Relaxed surfaces of Ta2Nb3C4 (C2/m)

Miller indices refer to the conventional cell with roughly a = 10.5 Å, b = 3.2 Å, c = 7.8 Å, beta = 120.0°. A slab's termination, or an adsorbate's site, needn't be the most stable one. Unless it was free, the lattice is the bulk crystal's, which may come from another functional.

A (31-2) slab (16 C, 12 Nb and 8 Ta atoms), relaxed in RPBE:
36
Lattice="7.0499 0 0 -0.0593 7.0933 0 0 0 21.7791" pbc="T T F"
C 2.157 0.745 7.44
C 6.305 2.157 7.425
C 0.716 4.953 7.42
C 4.848 6.352 7.418
Ta 4.297 1.288 7.647
Nb 5.711 4.321 7.647
Nb -0.034 7.08 7.647
Nb 1.31 2.805 7.657
Ta 2.722 5.772 7.692
Ta 2.112 0.72 9.718
C 4.211 1.445 9.732
C 5.616 4.272 9.733
C -0.058 7.092 9.742
Nb 6.34 2.142 9.821
C 1.418 2.815 9.779
Ta 3.517 3.523 9.841
Nb 0.667 4.966 9.815
Nb 4.908 6.41 9.822
Ta 1.377 2.887 11.938
Nb 7.036 0 11.957
Nb 4.227 1.444 11.964
C 6.328 2.138 12.046
C 3.476 3.595 12
Nb 5.604 4.268 11.958
C 0.683 4.965 12.047
C 4.893 6.412 12.037
Ta 2.782 5.691 12.061
Ta 2.172 0.638 14.087
Nb 6.233 2.089 14.132
Nb 3.584 3.605 14.122
Ta 0.597 5.122 14.132
Nb 4.869 6.423 14.132
C 2.737 5.666 14.339
C 0.046 0.058 14.361
C 4.178 1.458 14.359
C 5.639 4.254 14.354

A (31-2) slab with N added as an adsorbate (16 C, 1 N, 12 Nb and 8 Ta atoms), relaxed in RPBE with the first 18 atoms held:
37
Lattice="7.0499 0 0 -0.0593 7.0933 0 0 0 21.7791" pbc="T T F"
C 2.157 0.745 6.19
C 6.305 2.157 6.175
C 0.716 4.953 6.17
C 4.848 6.352 6.168
Ta 4.297 1.288 6.397
Nb 1.31 2.805 6.407
Nb 5.711 4.321 6.397
Ta 2.722 5.772 6.442
Nb -0.034 7.08 6.397
Ta 2.112 0.72 8.468
C 4.211 1.445 8.482
C 1.418 2.815 8.529
C 5.616 4.272 8.483
C -0.058 7.092 8.492
Nb 6.34 2.142 8.571
Ta 3.517 3.523 8.591
Nb 0.667 4.966 8.565
Nb 4.908 6.41 8.572
Nb 0.011 0.001 10.708
Nb 4.204 1.425 10.722
Ta 1.398 2.872 10.717
C 3.485 3.601 10.744
Nb 5.598 4.28 10.705
C 6.321 2.134 10.796
C 0.692 4.955 10.809
Ta 2.789 5.712 10.795
C 4.906 6.41 10.794
Ta 2.13 0.736 12.838
Nb 6.336 2.099 12.865
Nb 3.54 3.563 12.854
Ta 0.658 5.009 12.876
Nb 4.886 6.43 12.877
N 1.379 2.859 13.036
C 2.768 5.695 13.041
C 0.04 0.007 13.107
C 4.223 1.44 13.114
C 5.609 4.265 13.07

A (203) slab (28 C, 21 Nb and 14 Ta atoms), relaxed in r2SCAN:
63
Lattice="3.164 0 0 1.582 20.6075 0 0 0 26.3385" pbc="T T F"
C 1.582 1.174 7.489
Ta 1.582 20.4 7.555
Nb 3.164 2.783 7.928
C 1.582 4.329 8.001
Nb 3.164 5.918 8.282
C 1.582 7.455 8.255
C 1.582 10.625 8.527
Nb 3.164 8.954 8.595
Ta 3.164 11.961 8.861
C 1.582 16.672 9.059
Ta 3.164 15.278 9.188
Nb 3.164 18.27 9.391
C 1.582 19.957 9.549
Nb 1.582 0.967 9.825
C 3.164 2.536 9.991
Nb 1.582 4.099 10.211
C 3.164 5.694 10.369
Ta 1.582 7.169 10.53
Ta 1.582 10.308 10.863
C 3.164 11.798 10.94
Nb 1.582 13.362 11.183
C 3.164 14.988 11.22
Nb 1.582 16.614 11.441
C 3.164 18.158 11.557
Nb 1.582 19.725 11.681
C 1.582 0.708 12.005
Ta 3.164 2.152 12.148
Ta 3.164 5.468 12.562
C 1.582 6.898 12.707
Nb 3.164 8.474 12.971
C 1.582 10.065 13.016
Nb 3.164 11.639 13.169
C 1.582 13.212 13.323
Nb 3.164 14.803 13.367
C 1.582 16.379 13.632
Ta 3.164 17.809 13.776
Ta 1.582 0.517 14.19
C 3.164 1.962 14.333
Nb 1.582 3.552 14.657
C 3.164 5.12 14.781
Nb 1.582 6.664 14.897
C 3.164 8.289 15.118
Nb 1.582 9.915 15.156
C 3.164 11.479 15.399
Ta 1.582 12.969 15.476
Ta 1.582 16.109 15.808
C 3.164 17.583 15.969
Nb 1.582 19.178 16.128
C 1.582 0.134 16.347
Nb 3.164 1.703 16.513
C 1.582 3.32 16.79
Nb 3.164 5.008 16.947
Ta 3.164 7.999 17.15
C 1.582 6.605 17.28
Ta 3.164 11.316 17.478
Nb 3.164 14.323 17.743
C 1.582 12.652 17.811
C 1.582 15.822 18.084
Nb 3.164 17.359 18.056
C 1.582 18.948 18.337
Nb 3.164 20.494 18.41
C 3.164 1.496 18.85
Ta 1.582 2.877 18.784

A (51-3) slab (28 C, 21 Nb and 14 Ta atoms), relaxed in r2SCAN:
63
Lattice="7.0018 0 0 -0.7808 9.4401 0 0 0 26.1968" pbc="T T F"
C -0.699 8.767 7.575
Nb 1.273 9.378 7.564
C 2.075 7.513 7.874
Ta 4.257 8.102 7.916
C 4.803 6.105 8.189
Nb -0.029 6.794 8.277
C 0.708 4.747 8.512
Ta 2.717 5.611 8.636
Nb 5.646 4.204 8.887
C 6.253 2.12 9.17
Nb 1.286 2.793 9.183
C 2.138 0.711 9.527
Ta 4.266 1.346 9.493
Nb -0.001 0.079 9.711
C 4.131 8.785 9.883
Ta 2.031 8.08 10.066
C -0.054 7.391 10.288
Nb 4.884 6.75 10.464
Nb 0.661 5.337 10.832
C 5.588 4.648 10.924
Ta 3.509 3.933 11.157
C 1.412 3.241 11.269
C 4.167 1.905 11.539
Nb 6.294 2.585 11.479
Ta 2.073 1.221 11.621
C 0.02 0.524 11.933
Nb 4.187 9.312 12.048
Nb -0.079 7.902 12.444
C 4.853 7.258 12.592
Ta 2.792 6.523 12.868
C 0.699 5.854 12.983
Nb 5.572 5.184 13.098
C 3.443 4.514 13.214
Ta 1.35 3.845 13.328
C 6.291 3.11 13.605
Nb 4.221 2.466 13.753
Nb -0.045 1.056 14.149
C 4.903 0.404 14.264
Ta 2.069 9.147 14.576
Nb 4.85 7.783 14.718
C -0.025 8.463 14.658
C 2.73 7.127 14.928
Ta 0.633 6.435 15.04
C 5.556 5.72 15.273
Nb 3.481 5.031 15.364
Nb 6.26 3.618 15.733
C 4.196 2.977 15.909
Ta 2.111 2.288 16.131
C 0.012 1.583 16.314
Nb 4.924 0.849 16.486
C 2.785 0.217 16.67
Ta -0.124 9.022 16.703
Nb 2.856 7.575 17.013
C 4.891 8.248 17.027
Nb 5.499 6.164 17.31
Ta 1.425 4.757 17.56
C 3.434 5.621 17.685
Nb 4.171 3.574 17.92
C 6.342 4.263 18.008
Ta -0.114 2.266 18.281
C 2.067 2.855 18.323
Nb 2.869 0.99 18.632
C 4.841 1.601 18.621

A (31-1) slab (20 C, 15 Nb and 10 Ta atoms), relaxed in r2SCAN:
45
Lattice="7.0018 0 0 2.0787 6.735 0 0 0 26.2169" pbc="T T F"
C 2.711 2.079 7.745
Ta 2.731 0.018 7.787
Nb 2.736 4.266 8.137
C 2.787 6.546 8.111
Nb 0.699 2.014 8.59
C 7.69 4.269 8.6
Nb 7.806 6.487 8.982
C 5.612 1.973 9.075
Ta 5.682 4.073 9.385
Ta 3.552 1.873 9.725
C 3.554 4.055 10.057
Nb 3.532 6.331 10.34
C 1.412 1.803 10.562
Nb 1.444 4.026 10.802
C 8.416 6.254 10.977
Nb 6.344 1.746 11.294
C 6.307 3.985 11.436
Ta 6.35 6.096 11.768
Ta 4.2 3.942 12.086
C 4.27 6.063 12.427
Nb 2.116 1.573 12.642
C 2.136 3.789 12.877
Nb 2.145 6.027 13.108
C 7.077 1.529 13.34
Nb 7.096 3.745 13.575
C 7.021 5.991 13.79
Ta 5.012 1.376 14.131
Ta 4.941 5.958 14.449
C 2.905 1.334 14.781
Nb 2.868 3.572 14.923
C 2.875 5.8 15.24
Nb 0.766 1.293 15.415
C 7.801 3.515 15.655
Nb 7.759 5.723 15.877
C 5.659 1.263 16.16
Ta 5.66 3.445 16.492
Ta 3.53 1.246 16.832
C 3.6 3.345 17.142
Nb 3.485 5.567 17.234
C 1.522 1.049 17.617
Nb 1.512 3.304 17.627
Nb 6.477 1.052 18.08
C 8.504 5.507 18.106
Ta 6.481 5.301 18.43
C 6.501 3.239 18.472
